Relaxed crystal structures

MgFeAg2 (I4/mmm), relaxed in r2SCAN:
{"group": "I4/mmm", "cell": {"a": 3.92, "c": 16.884}, "sites": [["Mg", "4e", 0, 0, 0.1287], ["Fe", "4d", 0, 0.5, 0.25], ["Ag", "4c", 0, 0.5, 0], ["Ag", "4e", 0, 0, 0.3692]]}

MgFeAg2 (Fm-3m), relaxed in r2SCAN:
{"group": "Fm-3m", "cell": {"a": 6.41}, "sites": [["Mg", "4a", 0, 0, 0], ["Fe", "4b", 0.5, 0.5, 0.5], ["Ag", "8c", 0.25, 0.25, 0.25]]}

MgFeAg2 (Pmma), relaxed in r2SCAN:
{"group": "Pmma", "cell": {"a": 4.142, "b": 3.921, "c": 31.989}, "sites": [["Fe", "2e", 0.25, 0, 0.0231], ["Fe", "2f", 0.75, 0.5, 0.0226], ["Fe", "2e", 0.75, 0, 0.0684], ["Fe", "2f", 0.25, 0.5, 0.0681], ["Mg", "2e", 0.25, 0, 0.1325], ["Ag", "2f", 0.75, 0.5, 0.128], ["Ag", "2e", 0.75, 0, 0.1962], ["Ag", "2f", 0.25, 0.5, 0.1969], ["Ag", "2e", 0.25, 0, 0.2654], ["Mg", "2f", 0.75, 0.5, 0.2608], ["Ag", "2e", 0.75, 0, 0.3301], ["Mg", "2f", 0.25, 0.5, 0.3343], ["Ag", "2e", 0.25, 0, 0.3992], ["Ag", "2f", 0.75, 0.5, 0.3985], ["Mg", "2e", 0.75, 0, 0.4632], ["Ag", "2f", 0.25, 0.5, 0.4677]]}

MgFeAg2 (P4/nmm), relaxed in r2SCAN:
{"group": "P4/nmm", "origin": 2, "cell": {"a": 3.006, "c": 28.855}, "sites": [["Fe", "2c", 0.25, 0.25, 0.0242], ["Fe", "2c", 0.75, 0.75, 0.0683], ["Ag", "2c", 0.25, 0.25, 0.1286], ["Mg", "2c", 0.75, 0.75, 0.1956], ["Ag", "2c", 0.25, 0.25, 0.263], ["Ag", "2c", 0.75, 0.75, 0.3314], ["Mg", "2c", 0.25, 0.25, 0.3986], ["Ag", "2c", 0.75, 0.75, 0.4657]]}

MgFeAg2 (Pmma), relaxed in r2SCAN:
{"group": "Pmma", "cell": {"a": 4.118, "b": 4.032, "c": 78.036}, "sites": [["Fe", "2e", 0.25, 0, 0.0091], ["Fe", "2f", 0.75, 0.5, 0.0091], ["Fe", "2e", 0.75, 0, 0.0273], ["Fe", "2f", 0.25, 0.5, 0.0274], ["Fe", "2e", 0.25, 0, 0.0456], ["Fe", "2f", 0.75, 0.5, 0.0456], ["Fe", "2e", 0.75, 0, 0.0639], ["Fe", "2f", 0.25, 0.5, 0.0641], ["Fe", "2e", 0.25, 0, 0.0813], ["Fe", "2f", 0.75, 0.5, 0.0814], ["Mg", "2f", 0.25, 0.5, 0.1072], ["Ag", "2e", 0.75, 0, 0.1054], ["Ag", "2e", 0.25, 0, 0.133], ["Ag", "2f", 0.75, 0.5, 0.1329], ["Mg", "2e", 0.75, 0, 0.1589], ["Ag", "2f", 0.25, 0.5, 0.1607], ["Mg", "2e", 0.25, 0, 0.1886], ["Ag", "2f", 0.75, 0.5, 0.1869], ["Ag", "2e", 0.75, 0, 0.2146], ["Ag", "2f", 0.25, 0.5, 0.2146], ["Mg", "2f", 0.75, 0.5, 0.2405], ["Ag", "2e", 0.25, 0, 0.2423], ["Mg", "2f", 0.25, 0.5, 0.2703], ["Ag", "2e", 0.75, 0, 0.2685], ["Ag", "2e", 0.25, 0, 0.2962], ["Ag", "2f", 0.75, 0.5, 0.2961], ["Mg", "2e", 0.75, 0, 0.3221], ["Ag", "2f", 0.25, 0.5, 0.3238], ["Mg", "2e", 0.25, 0, 0.3518], ["Ag", "2f", 0.75, 0.5, 0.35], ["Ag", "2e", 0.75, 0, 0.3777], ["Ag", "2f", 0.25, 0.5, 0.3777], ["Mg", "2f", 0.75, 0.5, 0.4036], ["Ag", "2e", 0.25, 0, 0.4054], ["Mg", "2f", 0.25, 0.5, 0.4334], ["Ag", "2e", 0.75, 0, 0.4315], ["Ag", "2e", 0.25, 0, 0.4593], ["Ag", "2f", 0.75, 0.5, 0.4592], ["Mg", "2e", 0.75, 0, 0.4851], ["Ag", "2f", 0.25, 0.5, 0.4869]]}

MgFeAg2 (Cmcm), relaxed in r2SCAN:
{"group": "Cmcm", "cell": {"a": 3.043, "b": 88.127, "c": 3.909}, "sites": [["Fe", "4c", 0, 0.0112, 0.25], ["Fe", "4c", 0.5, 0.0115, 0.75], ["Fe", "4c", 0, 0.0346, 0.75], ["Fe", "4c", 0.5, 0.033, 0.25], ["Ag", "4c", 0, 0.0579, 0.25], ["Mg", "4c", 0.5, 0.0729, 0.75], ["Ag", "4c", 0, 0.0902, 0.25], ["Ag", "4c", 0.5, 0.1071, 0.75], ["Mg", "4c", 0, 0.1238, 0.25], ["Ag", "4c", 0.5, 0.1406, 0.75], ["Ag", "4c", 0, 0.1576, 0.25], ["Mg", "4c", 0.5, 0.1744, 0.75], ["Ag", "4c", 0, 0.1911, 0.25], ["Ag", "4c", 0.5, 0.2081, 0.75], ["Mg", "4c", 0, 0.2248, 0.25], ["Ag", "4c", 0.5, 0.2415, 0.75]]}

MgFeAg2 (P4/mmm), relaxed in r2SCAN:
{"group": "P4/mmm", "cell": {"a": 4.189, "c": 37.008}, "sites": [["Fe", "2f", 0, 0.5, 0], ["Fe", "2g", 0, 0, 0.038], ["Fe", "2h", 0.5, 0.5, 0.038], ["Fe", "4i", 0, 0.5, 0.0715], ["Mg", "2g", 0, 0, 0.1209], ["Mg", "2h", 0.5, 0.5, 0.1213], ["Ag", "4i", 0, 0.5, 0.1744], ["Mg", "2g", 0, 0, 0.2287], ["Ag", "2h", 0.5, 0.5, 0.229], ["Ag", "4i", 0, 0.5, 0.2831], ["Mg", "2g", 0, 0, 0.3378], ["Ag", "2h", 0.5, 0.5, 0.3369], ["Ag", "4i", 0, 0.5, 0.3916], ["Ag", "2g", 0, 0, 0.4462], ["Mg", "2h", 0.5, 0.5, 0.4452], ["Ag", "2e", 0, 0.5, 0.5]]}

MgFeAg2 (Pmma), relaxed in r2SCAN:
{"group": "Pmma", "cell": {"a": 4.141, "b": 3.976, "c": 31.654}, "sites": [["Fe", "2e", 0.25, 0, 0.0228], ["Fe", "2f", 0.75, 0.5, 0.0229], ["Fe", "2e", 0.75, 0, 0.0684], ["Fe", "2f", 0.25, 0.5, 0.0677], ["Ag", "2e", 0.25, 0, 0.1272], ["Ag", "2f", 0.75, 0.5, 0.1278], ["Ag", "2e", 0.75, 0, 0.1957], ["Mg", "2f", 0.25, 0.5, 0.192], ["Ag", "2e", 0.25, 0, 0.2634], ["Mg", "2f", 0.75, 0.5, 0.2632], ["Ag", "2e", 0.75, 0, 0.3306], ["Mg", "2f", 0.25, 0.5, 0.3347], ["Ag", "2e", 0.25, 0, 0.3995], ["Ag", "2f", 0.75, 0.5, 0.3986], ["Mg", "2e", 0.75, 0, 0.4634], ["Ag", "2f", 0.25, 0.5, 0.4675]]}

MgAg2 (Immm), no spin, relaxed in r2SCAN:
{"group": "Immm", "cell": {"a": 3.118, "b": 8.999, "c": 3.783}, "sites": [["Mg", "2a", 0, 0, 0], ["Ag", "4g", 0, 0.3344, 0]]}

MgAg2 (Cmcm), no spin, relaxed in r2SCAN:
{"group": "Cmcm", "cell": {"a": 3.996, "b": 12.685, "c": 4.173}, "sites": [["Mg", "4c", 0, 0.0912, 0.25], ["Ag", "4c", 0, 0.4198, 0.25], ["Ag", "4c", 0, 0.7504, 0.25]]}

MgFeAg2 (Pmma), relaxed in r2SCAN:
{"group": "Pmma", "cell": {"a": 4.09, "b": 4.095, "c": 46.549}, "sites": [["Mg", "2e", 0.25, 0, 0.0248], ["Mg", "2e", 0.25, 0, 0.3822], ["Mg", "2e", 0.25, 0, 0.7534], ["Mg", "2f", 0.25, 0.5, 0.1605], ["Mg", "2f", 0.25, 0.5, 0.7038], ["Mg", "2f", 0.25, 0.5, 0.8891], ["Fe", "2e", 0.25, 0, 0.4539], ["Fe", "2e", 0.25, 0, 0.5153], ["Fe", "2e", 0.25, 0, 0.5747], ["Fe", "2f", 0.25, 0.5, 0.4253], ["Fe", "2f", 0.25, 0.5, 0.4846], ["Fe", "2f", 0.25, 0.5, 0.5457], ["Ag", "2e", 0.25, 0, 0.1136], ["Ag", "2e", 0.25, 0, 0.2035], ["Ag", "2e", 0.25, 0, 0.2935], ["Ag", "2e", 0.25, 0, 0.6606], ["Ag", "2e", 0.25, 0, 0.8425], ["Ag", "2e", 0.25, 0, 0.9322], ["Ag", "2f", 0.25, 0.5, 0.0678], ["Ag", "2f", 0.25, 0.5, 0.2495], ["Ag", "2f", 0.25, 0.5, 0.3393], ["Ag", "2f", 0.25, 0.5, 0.6148], ["Ag", "2f", 0.25, 0.5, 0.7965], ["Ag", "2f", 0.25, 0.5, 0.9781]]}
